Relaxed structures from a DFT study of RuO4 adsorbed on Si(111), with one H on each top Si atom

They can include metastable forms and reference structures, such as a clean host or a free molecule. Learned potentials proposed many of the starting structures, and made any amorphous part.

A slab (H18O4RuSi54), relaxed in r2SCAN+rVV10 with the first 27 atoms held:
77
Lattice="11.531 0 0 -5.7655 9.9862 0 0 0 27" pbc="T T F"
H 1.922 1.11 5
H 5.766 1.11 5
H 9.609 1.11 5
H 0 4.438 5
H 3.844 4.438 5
H 7.687 4.438 5
H -1.922 7.767 5
H 1.922 7.767 5
H 5.766 7.767 5
Si 1.922 1.11 6.496
Si 5.766 1.11 6.496
Si 9.609 1.11 6.496
Si 0 4.438 6.496
Si 3.844 4.438 6.496
Si 7.687 4.438 6.496
Si -1.922 7.767 6.496
Si 1.922 7.767 6.496
Si 5.766 7.767 6.496
Si 0 0 7.28
Si 3.844 0 7.28
Si 7.687 0 7.28
Si -1.922 3.329 7.28
Si 1.922 3.329 7.28
Si 5.766 3.329 7.28
Si -3.844 6.657 7.28
Si 0 6.657 7.28
Si 3.844 6.657 7.28
Si 3.841 0.013 9.614
Si 1.937 3.336 9.609
Si 5.783 3.333 9.641
Si 9.587 3.311 9.636
Si 0.011 6.649 9.614
Si -3.829 6.665 9.627
Si 3.856 6.669 9.641
Si 1.891 9.968 9.646
Si 5.74 9.975 9.636
Si 0.013 2.225 10.357
Si 3.853 2.229 10.396
Si -1.907 5.537 10.387
Si 1.936 5.548 10.398
Si 5.782 5.557 10.414
Si -3.844 8.893 10.387
Si -0.039 8.852 10.396
Si 7.67 2.187 10.486
Si 3.808 8.875 10.486
Si 0.118 2.285 12.677
Si 3.802 2.329 12.738
Si 1.994 5.449 12.741
Si -1.856 5.572 12.721
Si -0.052 8.844 12.73
Si -3.787 8.92 12.72
Si 5.83 5.585 12.762
Si 7.914 2.324 12.856
Si 4.051 9.018 12.855
Si 1.948 1.144 13.498
Si 0.042 4.439 13.502
Si 7.775 4.531 13.53
Si -1.937 7.756 13.468
Si 5.893 7.796 13.529
Si 9.831 1.235 13.556
Si 3.929 4.484 13.562
Si 1.513 7.477 13.648
Si 5.311 0.895 13.652
O 6.823 1.598 13.911
O 2.878 8.434 13.911
Ru 1.206 9.57 14.753
H 1.912 1.168 14.994
H 0.044 4.394 14.997
H 7.786 4.543 15.027
H -1.952 7.747 14.961
H 5.91 7.798 15.026
H 9.881 1.263 15.053
H 3.891 4.459 15.059
O 5.022 0.491 15.301
O 1.016 7.43 15.297
H 5.017 1.211 15.941
H 1.636 7.064 15.938

A slab (H18Si54), relaxed in r2SCAN+rVV10 with the first 27 atoms held:
72
Lattice="11.531 0 0 -5.7655 9.9862 0 0 0 27" pbc="T T F"
H 1.922 1.11 5
H 5.766 1.11 5
H 9.609 1.11 5
H 0 4.438 5
H 3.844 4.438 5
H 7.687 4.438 5
H -1.922 7.767 5
H 1.922 7.767 5
H 5.766 7.767 5
Si 1.922 1.11 6.496
Si 5.766 1.11 6.496
Si 9.609 1.11 6.496
Si 0 4.438 6.496
Si 3.844 4.438 6.496
Si 7.687 4.438 6.496
Si -1.922 7.767 6.496
Si 1.922 7.767 6.496
Si 5.766 7.767 6.496
Si 0 0 7.28
Si 3.844 0 7.28
Si 7.687 0 7.28
Si -1.922 3.329 7.28
Si 1.922 3.329 7.28
Si 5.766 3.329 7.28
Si -3.844 6.657 7.28
Si 0 6.657 7.28
Si 3.844 6.657 7.28
Si 3.858 0.008 9.613
Si 7.673 0.008 9.613
Si -1.921 3.328 9.63
Si 1.922 3.328 9.63
Si 5.766 3.312 9.613
Si 0.001 6.657 9.63
Si 3.848 6.66 9.644
Si 7.683 6.66 9.644
Si 5.766 9.981 9.644
Si 0.001 2.216 10.412
Si 3.846 2.218 10.411
Si 7.687 2.218 10.411
Si -1.923 5.548 10.412
Si 1.925 5.548 10.412
Si 5.766 5.501 10.423
Si -3.803 8.899 10.422
Si 0.001 8.877 10.411
Si 3.804 8.9 10.422
H 5.77 7.764 11.365
Si 0.001 2.22 12.764
Si 3.846 2.218 12.766
Si 7.687 2.218 12.765
Si 5.767 5.443 12.786
Si -1.919 5.546 12.764
Si 1.922 5.547 12.765
Si -3.752 8.928 12.786
Si 0.001 8.878 12.765
Si 3.754 8.929 12.785
Si 5.767 7.766 12.872
Si 5.767 1.109 13.534
Si 0.002 4.437 13.53
Si 1.928 1.139 13.559
Si 9.606 1.139 13.558
Si 3.822 4.419 13.559
Si 7.713 4.418 13.558
Si -1.892 7.754 13.558
Si 1.895 7.756 13.558
H 5.768 1.109 15.03
H 0.001 4.437 15.026
H 1.927 1.161 15.054
H 9.606 1.162 15.053
H 3.802 4.408 15.054
H 7.735 4.406 15.053
H -1.871 7.742 15.053
H 1.876 7.744 15.053
